Monoclinic Ca3Hg2P4 from first principles

Ca3Hg2P4 was modelled from Sr3Zn2P4 (C2/m; itself a constructed crystal) by replacing Sr by Ca, then replacing Zn by Hg.

Method
The geometry is from r2SCAN (our DFT code, 500 eV cutoff) under symmetry constraints. Values from PBEsol (our DFT code) and the hybrid HSE06 (our DFT code) follow a separate relaxation.

Computing times, on virtual CPUs of a shared AMD EPYC server
Method | k-points | One run
r2SCAN (our DFT code) | 9×6×9 | 2.6 min on 1 CPU
PBEsol (our DFT code) | 9×6×9 | 1.7 min on 1 CPU
MS-PBEl (VASP) | 9×6×9 | not given
r2SCAN+D3(BJ)-ATM (our DFT code) | 9×6×9 | 44 s on 2 CPUs
HSE06 (our DFT code) | 9×6×9 | 88 s on 12 CPUs
HSE12s+SOC (our DFT code) | 9×6×9 | 7 min on 16 CPUs
One run is the wall time to compute the 9-atom cell from scratch, at fixed geometry with those k-points, plus any analysis of its bands, orbitals and charges, which differs between methods.

The formation energy's elemental references include orthorhombic P.

Structure
{"space_group": "C2/m (No. 12)", "abc_angstrom": [15.45, 4.26, 6.605], "angles": [90, 112.98, 90], "sites": [["P", "4i", 0.2093, 0, 0.2227], ["P", "4i", 0.5084, 0, 0.3392], ["Hg", "4i", 0.3416, 0, 0.0203], ["Ca", "2a", 0, 0, 0], ["Ca", "4i", 0.1435, 0, 0.5795]]}

Properties
Property | r2SCAN | PBEsol | HSE06
Formation energy (eV/atom) | −0.805 | −0.736 | −0.746
Volume per atom (Å³) | 22.24 | 21.42 | 22.28
Bulk modulus (GPa) | n/a | 59 | 58
Shear modulus (GPa) | n/a | 31 | 25
Debye temperature from elasticity (K) | n/a | 283 | 255
Highest TO phonon at Γ (cm⁻¹) | 415 | 402 | 425

It has no band gap in r2SCAN. The machine-learned potential SevenNet-0 has no result, as it relaxes the crystal to another structure.

Stability
At 0 K, r2SCAN finds no imaginary vibration at the zone centre.